Relaxed structures from a DFT study of one NH3 molecule in hydrogenated amorphous silicon nitride (SiN:H) with 20% H (modelled as Si44N62H26)

They can include metastable forms, forms that only their symmetry keeps from distorting, and reference structures, such as a clean host or a free molecule. Many lattices were held, and may come from another functional. Learned potentials proposed many of the starting structures, and made any amorphous part.

A cell of the film with one added NH3 (29 H, 63 N and 44 Si atoms), relaxed in r2SCAN+rVV10:
136
Lattice="10.9457 0.0126 0.1342 0.0137 10.8447 -0.291 0.1327 -0.2902 11.6509" pbc="T T T"
Si 2.054 7.453 0.045
N 7.624 4.195 0.072
N 9.894 9.223 0.066
Si 4.744 0.802 0.168
N 3.562 6.499 0.273
N 4.477 4.044 0.353
N 9.442 6.466 0.449
N 0.937 3.149 0.545
N 6.511 6.59 0.503
H 1.916 2.817 0.602
Si 6.115 3.377 0.643
Si 7.941 5.686 0.907
H 7.986 0.017 1.041
Si 0.06 1.743 1.095
Si 10.161 7.907 1.18
N 1.161 0.389 1.346
N 5.037 8.753 1.292
N 0.963 7.584 1.373
Si 3.805 5.285 1.48
H 1.736 4.282 1.675
N 4.636 0.634 1.879
Si 5.851 7.369 1.901
H 3.184 2.689 2.059
N 2.39 4.826 2.273
N 5.827 3.247 2.426
H 9.406 8.066 2.416
Si 4.415 9.963 2.377
H 9.057 2.166 2.473
H 7.477 8.816 2.496
N 7.73 5.322 2.596
N 5.015 5.946 2.595
Si 1.484 10.684 2.636
N 10.059 2.098 2.667
Si 4.401 2.186 2.665
N 2.78 9.546 2.695
Si 1.605 8.213 2.867
N 6.929 8.131 3.028
H 8.561 5.002 3.093
N 0.401 9.426 3.147
Si 6.185 4.789 3.229
H 0.164 5.108 3.592
Si 1.648 5.184 3.749
N 1.245 1.228 3.9
N 5.185 10.157 3.932
N 2.009 6.923 3.971
Si 10.464 1.508 4.249
N 3.959 1.875 4.307
H 9.287 7.584 4.268
Si 6.215 8.869 4.41
N 9.29 0.195 4.521
Si 10.326 9.667 4.577
H 4.666 7.15 4.701
Si 2.327 2.156 4.935
H 2.188 7.274 4.915
N 2.008 3.913 4.956
N 6.21 4.723 4.982
N 9.61 8.189 5.025
Si 5.138 0.857 5.051
N 6.696 1.593 5.068
N 5.487 7.51 5.2
N 7.304 9.583 5.505
Si 7.902 0.377 5.582
H 8.823 4.365 5.578
Si 6.74 3.233 5.774
H 1.392 4.042 5.767
N 0.234 10.107 5.845
N 10.647 2.067 5.901
N 8.398 3.513 5.922
H 0.174 7.444 5.89
Si 6.298 6.225 6.011
H 3.033 9.681 6.025
Si 8.392 8.388 6.223
H 0.72 9.345 6.322
N 2.101 1.342 6.542
H 1.13 6.316 6.581
N 7.87 6.79 6.62
N 0.877 7.303 6.63
N 4.711 0.83 6.686
Si 0.462 0.823 6.758
Si 9.332 2.475 6.883
H 5.255 8.905 6.915
Si 3.214 0.12 7.026
N 8.419 0.969 7.128
H 9.885 5.268 7.137
N 6.052 3.221 7.4
N 5.564 5.961 7.527
H 0.347 7.367 7.503
H 2.602 7.246 7.694
N 8.897 9.086 7.693
Si 8.83 5.957 7.916
N 5.176 8.761 7.918
Si 5.234 1.848 8.005
H 9.854 3.106 8.085
H 1.039 5.263 8.203
Si 9.001 -0.103 8.401
Si 6.219 4.662 8.41
H 8.32 8.685 8.438
N 10.589 0.573 8.462
N 3.102 6.784 8.467
Si 4.777 7.201 8.485
H 7.756 2.44 8.58
N 3.325 -0.094 8.729
N 6.063 0.625 8.879
N 7.883 4.876 8.871
Si 4.991 10.167 8.864
H 9.932 7.754 9.12
N 4.087 2.46 9.193
Si 1.981 5.748 9.231
N 9.66 6.78 9.198
H 1.519 9.612 9.267
N 7.998 2.357 9.561
Si 2.929 1.3 9.671
N 1.345 1.971 9.663
N 5.315 4.773 9.844
N 8.348 10.588 9.79
Si 0.221 0.719 9.906
N 1.065 10.117 10.026
Si 7.141 1.011 10.143
N 5.22 7.417 10.133
Si 8.562 3.814 10.154
N 2.404 4.35 10.163
Si 4.032 3.77 10.299
N 10.331 4.218 10.312
Si 0.961 3.407 10.532
N 1.069 6.593 10.462
Si 10.384 5.974 10.564
N 5.259 9.977 10.574
Si 5.326 6.021 11.041
H 10.852 9.014 11.094
N 3.256 0.795 11.286
Si 4.64 8.566 11.274
Si 9.147 10.38 11.34
N 2.908 8.728 11.366
Si 2.165 10.291 11.351
N 10.202 0.949 11.504
N 6.227 1.55 11.525

A cell of the film with one added NH3 (29 H, 63 N and 44 Si atoms), relaxed in r2SCAN+rVV10:
136
Lattice="10.9457 0.0126 0.1342 0.0137 10.8447 -0.291 0.1327 -0.2902 11.6509" pbc="T T T"
Si 2.114 7.43 -0.069
N 3.602 6.473 0.143
N 4.526 4.06 0.203
N 9.481 6.554 0.249
N 6.559 6.584 0.314
N 0.977 3.076 0.441
H 1.958 2.751 0.502
Si 6.152 3.379 0.496
H 7.842 0.14 0.735
Si 7.99 5.692 0.733
Si 0.112 1.655 1
N 9.55 9.367 1.018
N 5.109 8.729 1.135
N 1.245 0.327 1.269
N 1.07 7.516 1.289
Si 3.856 5.269 1.352
Si 10.223 7.79 1.352
H 1.803 4.252 1.577
N 4.691 0.605 1.737
Si 5.93 7.351 1.736
H 3.249 2.662 1.914
H 9.523 9.874 1.908
N 2.458 4.796 2.173
Si 4.502 9.928 2.233
N 5.879 3.232 2.275
H 7.626 8.733 2.305
H 9.132 2.112 2.4
N 7.785 5.309 2.417
N 5.085 5.934 2.437
Si 4.463 2.156 2.526
Si 1.576 10.606 2.55
N 10.134 2.02 2.586
N 2.88 9.478 2.586
H 9.745 7.312 2.654
Si 1.726 8.137 2.789
N 7.029 8.094 2.85
H 8.623 5.136 2.969
Si 6.25 4.772 3.069
N 0.522 9.33 3.118
H 0.236 5.031 3.494
Si 1.718 5.12 3.662
N 1.328 1.14 3.828
N 5.285 10.119 3.776
N 2.074 6.85 3.925
Si 10.555 1.433 4.162
N 4.03 1.834 4.169
Si 6.323 8.827 4.232
N 9.423 0.093 4.445
H 9.664 7.405 4.407
H 4.743 7.134 4.521
Si 10.491 9.586 4.58
Si 2.407 2.107 4.834
N 6.281 4.691 4.818
Si 5.216 0.81 4.901
N 6.775 1.545 4.908
N 2.095 3.858 4.859
H 2.155 7.202 4.88
N 5.566 7.482 5.025
N 9.809 8.13 5.106
N 7.403 9.529 5.34
Si 7.987 0.327 5.444
H 8.897 4.291 5.36
Si 6.8 3.194 5.613
H 1.505 4.005 5.686
N 10.716 2.021 5.805
N 8.457 3.48 5.773
Si 6.365 6.196 5.84
N 0.397 10.055 5.843
H 3.121 9.652 5.853
Si 8.461 8.35 6.12
N 2.172 1.33 6.449
N 7.93 6.744 6.449
N 4.769 0.796 6.532
H 0.395 9.344 6.568
Si 0.534 0.81 6.707
Si 9.381 2.449 6.748
H 9.946 5.198 6.818
H 5.342 8.902 6.774
Si 3.274 0.076 6.882
N 8.45 0.966 6.987
N 6.096 3.206 7.236
H 3.018 6.375 7.221
N 5.614 5.943 7.355
N 8.823 9.103 7.614
Si 8.932 5.861 7.674
Si 5.256 1.839 7.844
N 5.264 8.747 7.777
H 9.889 3.086 7.956
H 1.114 5.256 7.998
N 3.163 6.658 8.194
H 8.068 8.784 8.234
Si 8.964 -0.063 8.311
Si 6.273 4.649 8.25
Si 4.827 7.182 8.314
N 10.594 0.533 8.376
H 7.745 2.486 8.402
H 10.618 7.226 8.521
N 3.367 -0.138 8.587
N 6.071 0.637 8.738
N 7.945 4.904 8.715
Si 5.041 10.155 8.724
N 9.902 6.603 8.891
N 4.093 2.441 9.027
Si 2.032 5.705 9.069
H 1.632 9.595 9.166
H 9.636 8.808 9.278
N 7.962 2.414 9.388
Si 2.959 1.258 9.532
N 1.364 1.912 9.549
N 5.361 4.736 9.682
Si 0.246 0.644 9.824
N 1.133 10.065 9.922
N 8.314 -0.151 9.952
Si 7.145 1.06 9.998
Si 8.603 3.817 10.005
N 2.426 4.31 10.037
N 5.194 7.377 9.975
Si 4.067 3.741 10.146
N 10.381 4.165 10.233
N 1.154 6.584 10.308
N 9.726 8.781 10.299
Si 1.003 3.342 10.43
Si 10.486 5.919 10.409
N 5.308 9.954 10.431
H 10.708 8.577 10.507
H 9.131 8.003 10.599
Si 5.342 5.978 10.89
Si 4.688 8.548 11.13
N 3.298 0.764 11.15
N 2.965 8.699 11.249
Si 2.214 10.254 11.244
Si 9.149 10.249 11.271
N 10.261 0.814 11.435
N 6.223 1.572 11.37
N 7.805 3.903 11.571
Si 4.919 0.491 11.677

A cell of the film (26 H, 62 N and 44 Si atoms), relaxed in r2SCAN+rVV10:
132
Lattice="10.9457 0.0126 0.1342 0.0137 10.8447 -0.291 0.1327 -0.2902 11.6509" pbc="T T T"
Si 2.051 7.396 -0.051
N 9.898 9.174 0.018
Si 4.768 0.733 0.1
N 4.505 4.029 0.232
N 3.54 6.433 0.194
N 9.453 6.413 0.306
N 6.532 6.579 0.348
N 0.709 3.276 0.51
Si 6.125 3.332 0.536
H 7.989 10.803 0.686
Si 7.946 5.648 0.763
Si 0.079 1.725 1.027
H 0.247 4.009 1.053
Si 10.158 7.831 1.091
N 5.034 8.7 1.191
N 1.184 0.369 1.276
N 0.958 7.481 1.277
Si 3.887 5.243 1.388
N 4.653 0.567 1.812
Si 5.912 7.355 1.775
H 3.193 2.572 1.867
H 2.001 4.075 2.066
N 5.823 3.215 2.321
H 9.414 7.925 2.34
Si 4.404 9.89 2.296
H 9.103 2.189 2.43
N 2.657 4.765 2.434
H 7.51 8.844 2.388
N 7.763 5.284 2.46
N 5.101 5.94 2.471
Si 1.48 10.591 2.55
Si 4.387 2.138 2.565
N 10.1 2.073 2.627
N 2.766 9.436 2.605
Si 1.553 8.109 2.79
H 8.602 4.972 2.947
N 6.974 8.136 2.902
Si 6.229 4.752 3.117
N 0.379 9.343 3.055
N 1.239 1.086 3.866
N 5.174 10.102 3.852
N 1.767 6.854 4
Si 2.48 5.216 4.067
Si 10.474 1.421 4.19
N 3.941 1.85 4.223
H 9.388 7.462 4.265
Si 6.243 8.832 4.301
N 9.305 0.114 4.45
Si 10.35 9.58 4.524
H 4.688 7.12 4.617
N 1.827 3.769 4.85
H 3.73 5.457 4.81
Si 2.293 2.06 4.878
N 6.267 4.673 4.869
H 1.751 7.307 4.921
Si 5.129 0.813 4.961
N 6.699 1.534 4.975
N 9.648 8.116 5.001
N 5.535 7.463 5.077
N 7.316 9.532 5.42
Si 7.911 0.32 5.5
H 1.06 3.899 5.509
H 8.837 4.306 5.518
Si 6.76 3.175 5.674
N 10.663 1.974 5.841
N 8.424 3.434 5.822
N 0.277 9.998 5.806
Si 6.328 6.178 5.894
H 3.071 9.599 5.959
Si 8.401 8.338 6.151
N 2.106 1.256 6.488
N 7.879 6.739 6.522
H 0.251 9.273 6.517
N 4.711 0.782 6.6
Si 0.476 0.733 6.706
Si 9.346 2.407 6.806
H 5.375 8.897 6.837
Si 3.229 0.039 6.959
N 8.424 0.912 7.05
H 9.915 5.236 6.992
H 2.929 6.466 7.219
N 6.055 3.177 7.297
N 5.562 5.918 7.398
N 8.912 9.059 7.603
Si 8.857 5.91 7.787
N 5.219 8.728 7.826
Si 5.232 1.804 7.916
H 9.863 3.063 7.996
H 1.017 5.316 7.998
N 3.1 6.682 8.205
Si 8.995 -0.145 8.339
Si 6.224 4.627 8.294
Si 4.769 7.165 8.347
N 10.596 0.525 8.405
H 8.532 8.563 8.412
H 7.744 2.393 8.481
N 3.34 -0.15 8.665
N 6.069 0.59 8.799
N 7.893 4.853 8.756
H 10.249 7.576 8.775
Si 5.013 10.121 8.788
N 9.682 6.775 9.042
N 4.078 2.411 9.104
Si 1.956 5.73 9.062
H 1.523 9.552 9.206
N 8.003 2.318 9.459
Si 2.945 1.242 9.623
N 1.352 1.912 9.712
N 5.319 4.724 9.723
N 8.355 10.551 9.727
Si 0.217 0.661 9.862
Si 8.575 3.783 10.03
N 2.383 4.329 10.014
N 5.105 7.351 10.018
N 1.07 10.062 9.962
Si 7.152 0.975 10.061
N 10.334 4.209 10.149
Si 4.015 3.743 10.181
N 1.085 6.58 10.323
Si 10.39 5.958 10.41
Si 0.954 3.398 10.464
N 5.287 9.911 10.495
Si 5.307 5.963 10.928
H 10.85 8.964 11.037
N 3.289 0.722 11.216
Si 4.622 8.519 11.182
N 2.898 8.679 11.293
Si 2.175 10.251 11.28
Si 9.147 10.326 11.284
N 6.239 1.495 11.447
N 10.209 0.881 11.455
N 7.761 3.863 11.602

A cell of the film (26 H, 62 N and 44 Si atoms), relaxed in r2SCAN+rVV10:
132
Lattice="10.9457 0.0126 0.1342 0.0137 10.8447 -0.291 0.1327 -0.2902 11.6509" pbc="T T T"
Si 2.048 7.419 -0.037
Si 4.75 0.761 0.087
N 3.544 6.456 0.199
N 4.469 4.022 0.258
N 9.41 6.486 0.312
N 9.881 9.31 0.341
N 6.495 6.562 0.385
H 1.938 2.803 0.53
N 0.956 3.124 0.472
Si 6.109 3.349 0.546
H 10.747 9.823 0.567
Si 7.928 5.665 0.79
H 7.883 0.119 0.91
Si 0.081 1.723 1.04
Si 10.159 7.813 1.193
N 5.041 8.712 1.201
N 1.167 0.336 1.284
N 0.981 7.522 1.31
Si 3.805 5.25 1.408
H 1.739 4.271 1.626
N 4.642 0.592 1.799
Si 5.865 7.333 1.803
H 3.194 2.649 1.989
N 2.402 4.797 2.23
N 5.831 3.214 2.331
Si 4.437 9.916 2.299
H 9.098 2.169 2.433
H 7.511 8.783 2.381
N 7.731 5.298 2.481
N 5.029 5.913 2.507
H 9.515 7.706 2.501
Si 4.415 2.144 2.588
N 10.098 2.066 2.625
N 2.805 9.483 2.628
Si 1.515 10.627 2.58
Si 1.623 8.15 2.811
N 6.962 8.097 2.912
H 8.573 5.068 3.006
Si 6.2 4.752 3.135
N 0.427 9.369 3.09
H 0.174 5.012 3.54
Si 1.653 5.124 3.714
N 5.222 10.109 3.846
N 1.278 1.163 3.851
N 1.973 6.87 3.957
Si 10.497 1.449 4.198
N 3.988 1.826 4.234
H 9.48 7.456 4.305
Si 6.264 8.82 4.31
N 9.345 0.124 4.468
H 4.713 7.103 4.587
Si 10.391 9.594 4.554
Si 2.36 2.105 4.882
N 2.05 3.863 4.913
N 6.248 4.673 4.888
H 2.042 7.232 4.909
Si 5.172 0.806 4.971
N 6.732 1.54 4.983
N 9.702 8.124 5.04
N 5.531 7.459 5.093
N 7.349 9.524 5.415
Si 7.94 0.32 5.505
H 8.871 4.293 5.479
Si 6.773 3.182 5.689
N 10.682 2.008 5.847
N 8.431 3.459 5.85
H 1.478 4.012 5.752
N 0.324 10.032 5.823
Si 6.335 6.178 5.912
H 3.087 9.629 5.93
Si 8.428 8.332 6.161
N 2.137 1.296 6.483
N 7.898 6.732 6.528
H 0.293 9.315 6.543
N 4.742 0.781 6.607
Si 0.501 0.772 6.716
Si 9.359 2.419 6.816
H 5.351 8.889 6.838
Si 3.246 0.059 6.947
H 9.936 5.235 7.014
N 8.436 0.918 7.056
H 2.939 6.444 7.249
N 6.079 3.18 7.318
N 5.583 5.921 7.424
N 8.921 9.058 7.613
Si 8.874 5.904 7.805
N 5.22 8.727 7.832
Si 5.253 1.806 7.924
H 9.872 3.061 8.016
H 1.025 5.308 8.03
N 3.113 6.669 8.232
Si 9.002 -0.146 8.341
Si 6.242 4.628 8.321
N 10.595 0.528 8.402
Si 4.781 7.167 8.365
H 8.569 8.554 8.428
H 7.774 2.393 8.506
N 3.347 -0.146 8.652
N 6.084 0.588 8.805
N 7.912 4.852 8.787
H 10.299 7.546 8.79
Si 5.015 10.126 8.785
N 4.087 2.414 9.101
Si 1.965 5.728 9.095
N 9.702 6.769 9.063
H 1.437 9.504 9.237
N 8.025 2.312 9.486
Si 2.93 1.249 9.587
N 1.344 1.928 9.599
N 5.33 4.723 9.75
N 8.365 10.542 9.738
Si 0.218 0.672 9.853
N 2.395 4.323 10.037
N 5.127 7.363 10.031
N 1.054 10.086 9.977
Si 7.156 0.973 10.075
Si 8.581 3.78 10.068
Si 4.026 3.737 10.19
N 10.344 4.199 10.242
Si 0.969 3.377 10.45
N 1.092 6.576 10.35
Si 10.396 5.972 10.454
N 5.271 9.932 10.497
Si 5.291 5.972 10.947
N 3.263 0.754 11.207
Si 4.628 8.531 11.19
N 2.905 8.693 11.292
Si 2.171 10.254 11.265
Si 9.121 10.375 11.314
N 6.218 1.523 11.434
N 10.208 0.919 11.466
N 7.754 3.875 11.625

A cell of the film with one added NH3 (29 H, 63 N and 44 Si atoms), relaxed in r2SCAN+rVV10:
136
Lattice="11.3956 -0.1484 0.1518 -0.1483 11.091 -0.0746 0.1514 -0.0749 10.7624" pbc="T T T"
N 1.562 4.796 0.183
N 7.645 5.648 0.207
Si 3.912 7.073 0.336
Si 8.674 2.425 0.362
N 6.035 10.243 0.428
N 1.61 10.506 0.367
N 5.647 3.93 0.461
N 9.904 1.245 0.627
H 3.927 5.645 0.578
H 2.608 10.522 0.578
Si 11.092 2.468 0.822
N 9.776 3.686 0.899
Si 6.652 6.906 0.931
N 7.267 1.702 1.051
N 0.687 7.414 1.106
Si 7.548 9.751 1.1
Si 0.729 9.271 1.256
N 10.558 9.873 1.345
N 3.323 2.951 1.447
Si 8.803 5.012 1.446
H 3.521 7.86 1.534
Si 1.814 4.04 1.735
N 7.568 8.151 1.688
N 0.802 2.516 1.945
Si 6.016 4.418 2.141
N 9.544 6.339 2.246
N 5.747 6.152 2.257
N 8.072 10.767 2.44
N 0.352 4.827 2.542
H 2.442 6.261 2.518
Si 11.249 6.294 2.499
N 7.708 4.276 2.591
H 3.822 5.364 2.595
H 5.088 0.065 2.708
Si 7.214 1.14 2.713
N 2.812 5.32 2.709
Si 4.117 2.208 2.844
Si 9.774 10.385 2.814
N 5.425 1.012 2.899
N 1.302 9.269 2.867
Si 8.63 7.639 2.999
H 1.675 10.179 3.121
Si 0.976 1.622 3.341
N 5.045 3.646 3.413
N 2.729 1.456 3.627
N 9.755 8.832 3.582
N 11.232 0.171 3.723
H 2.568 5.156 3.715
H 5.087 8.281 3.687
Si 5.776 6.976 3.826
N 0.147 7.076 3.899
Si 0.014 8.741 3.912
N 7.898 2.037 4.079
Si 0.01 4.18 4.089
Si 8.169 3.801 4.198
N 7.461 7.223 4.213
H 2.959 1.062 4.543
N 0.373 2.592 4.626
N 9.765 4.373 4.844
Si 5.289 4.327 5.008
N 1.345 4.927 4.982
N 4.838 6.06 5.04
H 7.79 6.802 5.08
N 6.981 4.398 5.317
Si 0.944 6.531 5.279
Si 11.017 -0.165 5.421
N 9.316 0.051 5.441
N 0.235 9.486 5.443
H 6.892 10.191 5.539
Si 8.025 1.208 5.612
N 2.315 7.499 5.56
H 1.745 4.455 5.793
H 8.806 10.412 5.98
N 6.909 -0.027 6.128
H 2.71 10.136 6.064
Si 1.752 9.03 6.231
H 4.961 2.437 6.333
Si 0.537 2.451 6.321
N 4.612 3.402 6.323
Si 3.757 6.75 6.252
Si 10.125 4.921 6.515
N 0.208 0.781 6.68
N 11.167 6.352 6.706
H 1.942 2.658 6.772
H 4.324 -0.002 6.919
N 7.836 2.443 6.89
Si 7.338 4.125 6.99
H 9.678 9.146 7.102
N 10.996 3.567 7.186
N 8.665 5.167 7.344
N 4.168 8.047 7.329
N 3.477 5.458 7.39
H 5.152 8.24 7.537
N 4.868 0.386 7.689
N 9.29 9.863 7.718
Si 6.297 10.873 7.693
H 0.081 4.059 7.873
Si 4.476 4.152 7.912
H 8.522 5.983 7.932
N 1.517 8.51 7.885
H 2.387 1.189 8.008
Si 0.123 7.422 7.995
Si 10.584 0.053 8.145
H 3.07 5.893 8.225
H 10.314 2.268 8.432
H 1.486 4.233 8.417
N 6.196 4.416 8.356
Si 8.166 1.95 8.501
H 10.377 8.09 8.461
N 6.567 9.305 8.483
N 9.745 1.429 8.581
Si 3.074 8.38 8.668
N 2.502 0.505 8.75
Si 8.263 9.132 8.893
N 7.128 0.742 9.035
H 8.433 7.662 8.953
Si 4.079 0.206 9.182
N 3.681 3.456 9.325
N 0.268 6.316 9.274
N 11.214 10.612 9.489
Si 1.965 3.606 9.635
N 4.003 9.597 9.55
N 8.139 3.133 9.719
H 10.781 5.72 9.68
N 2.833 7.16 9.881
Si 5.601 9.102 9.948
Si 1.355 0.477 9.965
Si 6.951 4.331 9.995
N 1.002 2.228 10.11
N 4.838 1.2 10.409
N 8.656 9.84 10.409
Si 1.398 6.397 10.526
N 5.649 7.495 10.573
Si 6.469 0.721 10.668
Si 4.437 2.855 10.792
Si 10.104 10.63 10.777

A cell of the film with one added NH3 (29 H, 63 N and 44 Si atoms), relaxed in r2SCAN+rVV10:
136
Lattice="11.3956 -0.1484 0.1518 -0.1483 11.091 -0.0746 0.1514 -0.0749 10.7624" pbc="T T T"
N 1.534 4.751 0.132
N 7.653 5.661 0.208
Si 8.645 2.435 0.35
N 1.595 10.499 0.356
N 5.614 3.987 0.46
Si 3.828 7.246 0.525
N 6.026 10.249 0.459
H 2.601 10.485 0.52
N 9.851 1.226 0.558
Si 11.042 2.42 0.752
N 9.777 3.672 0.891
Si 6.651 6.906 0.958
N 7.253 1.721 1.051
H 3.617 5.935 1.142
N 0.72 7.425 1.091
Si 7.548 9.737 1.114
Si 0.727 9.269 1.256
N 10.558 9.883 1.338
Si 8.813 5.008 1.44
N 3.293 3.073 1.478
H 3.516 8.317 1.502
Si 1.715 3.873 1.603
N 7.61 8.133 1.695
N 0.716 2.442 1.899
Si 5.979 4.452 2.158
N 9.633 6.286 2.245
N 5.782 6.168 2.287
Si -0.028 6.436 2.342
H 5.097 0.184 2.43
N 8.073 10.775 2.437
N 7.704 4.27 2.575
N 0.636 4.855 2.566
Si 7.221 1.163 2.707
N 5.419 1.068 2.838
Si 9.772 10.368 2.813
Si 4.095 2.255 2.87
N 1.285 9.279 2.875
Si 8.683 7.593 2.992
H 1.621 10.204 3.12
Si 0.975 1.582 3.318
N 5.017 3.678 3.429
N 2.725 1.394 3.531
N 9.773 8.811 3.569
N 11.212 0.164 3.734
H 5.21 8.291 3.679
Si 5.83 6.971 3.846
N 0.18 7.055 3.908
Si 0.018 8.717 3.928
H 3.693 9.709 3.935
N 7.893 2.035 4.086
Si 0.157 4.188 4.109
Si 8.194 3.804 4.177
N 7.529 7.176 4.216
H 3.034 0.753 4.284
H 4.943 10.707 4.341
N 0.457 2.585 4.606
N 4.085 10.283 4.686
N 9.841 4.36 4.783
Si 5.287 4.365 5.01
N 1.451 4.931 5.007
N 4.878 6.101 5.077
H 7.865 6.755 5.08
N 6.999 4.405 5.299
Si 1.018 6.524 5.276
H 4.34 9.626 5.424
Si 10.853 10.906 5.351
N 9.303 0.045 5.455
N 0.2 9.463 5.462
Si 8.015 1.204 5.625
N 2.331 7.559 5.593
H 6.969 10.161 5.613
H 1.837 4.468 5.829
H 8.813 10.423 6.028
N 6.914 -0.047 6.16
Si 0.585 2.422 6.302
H 4.951 2.464 6.325
N 4.623 3.435 6.327
Si 3.77 6.782 6.266
Si 1.685 9.036 6.328
H 2.527 10.213 6.367
Si 10.164 4.902 6.467
N 0.203 0.769 6.673
N 11.208 6.319 6.693
H 1.977 2.615 6.787
H 4.32 0.121 6.907
N 7.797 2.441 6.894
Si 7.346 4.134 6.976
N 11.008 3.527 7.146
H 9.688 9.111 7.125
N 8.706 5.142 7.311
N 3.489 5.489 7.407
N 4.165 8.075 7.36
H 5.147 8.24 7.602
N 4.869 0.413 7.716
N 9.276 9.835 7.718
Si 6.282 10.868 7.724
Si 4.49 4.181 7.908
H 8.567 5.989 7.858
H 2.365 1.13 7.973
H 11.445 3.858 8.011
Si 0.104 7.352 8.013
N 1.48 8.443 7.959
Si 10.554 0.054 8.129
H 10.232 2.276 8.191
H 1.49 4.208 8.342
H 3.104 5.922 8.252
N 6.208 4.449 8.351
N 9.717 1.442 8.515
Si 8.132 1.95 8.506
H 10.331 7.996 8.455
N 6.545 9.297 8.515
Si 3.063 8.369 8.708
N 2.495 0.49 8.75
H 8.396 7.631 8.935
Si 8.245 9.103 8.893
N 7.111 0.739 9.07
Si 4.069 0.218 9.2
N 3.678 3.465 9.308
N 0.272 6.259 9.291
N 11.186 10.603 9.469
Si 1.951 3.586 9.565
N 3.993 9.607 9.578
N 8.114 3.144 9.716
H 10.825 5.592 9.694
Si 1.334 0.451 9.943
N 2.863 7.153 9.94
Si 6.945 4.362 9.995
Si 5.583 9.093 9.987
N 0.991 2.211 10.074
N 8.64 9.802 10.41
N 4.803 1.227 10.455
Si 1.42 6.378 10.527
Si 6.444 0.732 10.693
N 5.597 7.492 10.657
Si 4.419 2.91 10.792
Si 10.08 10.603 10.759

A cell of the film with one added NH3 (29 H, 63 N and 44 Si atoms), relaxed in r2SCAN+rVV10:
136
Lattice="11.3956 -0.1484 0.1518 -0.1483 11.091 -0.0746 0.1514 -0.0749 10.7624" pbc="T T T"
Si 4.261 3.047 0.095
N 1.506 4.771 0.096
N 7.673 5.712 0.198
N 1.532 10.547 0.305
Si 8.593 2.466 0.408
N 9.812 1.262 0.527
N 5.628 4.043 0.47
Si 3.828 7.263 0.48
N 5.979 10.284 0.46
Si 11.012 2.462 0.677
H 2.439 10.733 0.738
N 9.774 3.71 0.863
Si 6.657 6.958 0.923
N 0.706 7.441 1.027
N 7.185 1.761 1.115
H 3.636 5.937 1.071
Si 7.505 9.785 1.098
Si 0.671 9.291 1.185
N 10.48 9.874 1.296
Si 8.846 5.064 1.409
H 3.497 8.315 1.466
N 3.293 3.171 1.567
Si 1.696 3.894 1.575
N 7.62 8.178 1.656
N 0.665 2.478 1.837
Si 6.051 4.516 2.152
N 9.655 6.337 2.216
N 5.799 6.236 2.256
Si -0.011 6.465 2.302
N 8.012 10.802 2.437
N 7.774 4.336 2.559
N 0.667 4.888 2.563
H 4.993 0.162 2.794
Si 7.142 1.191 2.774
N 1.245 9.319 2.786
Si 9.696 10.365 2.774
N 5.354 1.091 3.026
Si 4.021 2.303 3.029
Si 8.682 7.627 2.957
H 1.665 10.226 2.974
N 2.583 0.985 3.127
Si 0.907 1.475 3.166
N 5.221 3.734 3.421
N 9.758 8.832 3.562
N 11.08 0.18 3.687
H 5.153 8.377 3.687
Si 5.824 7.061 3.8
H 2.845 0.387 3.921
N 0.203 7.101 3.853
Si 0.023 8.763 3.862
N 7.899 2.086 4.106
Si 0.162 4.174 4.072
Si 8.255 3.843 4.156
N 7.515 7.253 4.177
H 2.924 3.967 4.408
N 0.518 2.546 4.528
N 3.196 2.971 4.512
H 2.31 2.526 4.721
N 9.893 4.365 4.763
Si 5.485 4.46 4.978
N 1.417 4.943 5.019
N 4.938 6.149 5.05
H 7.835 6.853 5.055
Si 1.025 6.567 5.213
N 7.156 4.521 5.32
Si 10.793 10.898 5.307
H 3.775 2.976 5.399
N 0.243 9.497 5.396
N 9.246 0.055 5.471
N 2.37 7.551 5.527
Si 7.997 1.256 5.644
H 6.827 10.265 5.588
H 1.653 4.573 5.942
H 8.74 10.448 6.05
H 2.706 10.189 6.058
N 6.857 0.047 6.179
Si 3.81 6.805 6.226
Si 1.765 9.065 6.207
Si 0.539 2.388 6.254
N 4.901 3.503 6.383
Si 10.211 4.935 6.447
H 5.42 2.62 6.455
N 0.157 0.757 6.631
N 11.236 6.364 6.641
H 1.927 2.579 6.772
N 7.785 2.499 6.926
H 4.285 0.151 6.966
Si 7.418 4.207 7.008
N 11.019 3.526 7.096
H 9.629 9.111 7.095
N 3.508 5.473 7.33
N 4.186 8.079 7.337
N 8.802 5.169 7.371
H 5.165 8.286 7.558
N 9.238 9.838 7.697
Si 6.244 10.93 7.743
N 4.837 0.485 7.755
H 8.651 6.061 7.839
Si 4.569 4.255 7.943
Si 0.144 7.429 7.94
N 1.527 8.527 7.86
H 2.377 1.194 7.961
H 11.436 3.796 7.992
Si 10.51 0.057 8.096
H 10.188 2.276 8.136
H 3.016 5.879 8.131
H 1.52 4.224 8.291
N 6.268 4.561 8.38
H 10.364 8.058 8.396
N 9.682 1.448 8.478
Si 8.104 1.98 8.538
N 6.514 9.345 8.499
N 2.465 0.509 8.706
Si 3.081 8.399 8.665
H 8.371 7.661 8.931
Si 8.203 9.132 8.879
N 7.06 0.794 9.104
Si 4.026 0.257 9.234
N 0.311 6.315 9.206
N 3.708 3.532 9.329
N 11.145 10.621 9.438
Si 1.965 3.615 9.531
H 10.841 5.675 9.586
N 3.969 9.638 9.559
N 8.097 3.161 9.754
Si 1.293 0.481 9.89
N 2.866 7.173 9.885
N 0.969 2.245 10.006
Si 6.963 4.413 10.014
Si 5.556 9.136 9.975
N 8.584 9.861 10.38
N 4.742 1.273 10.502
Si 1.425 6.403 10.473
N 5.598 7.529 10.62
Si 6.384 0.775 10.733
Si 10.034 10.637 10.728
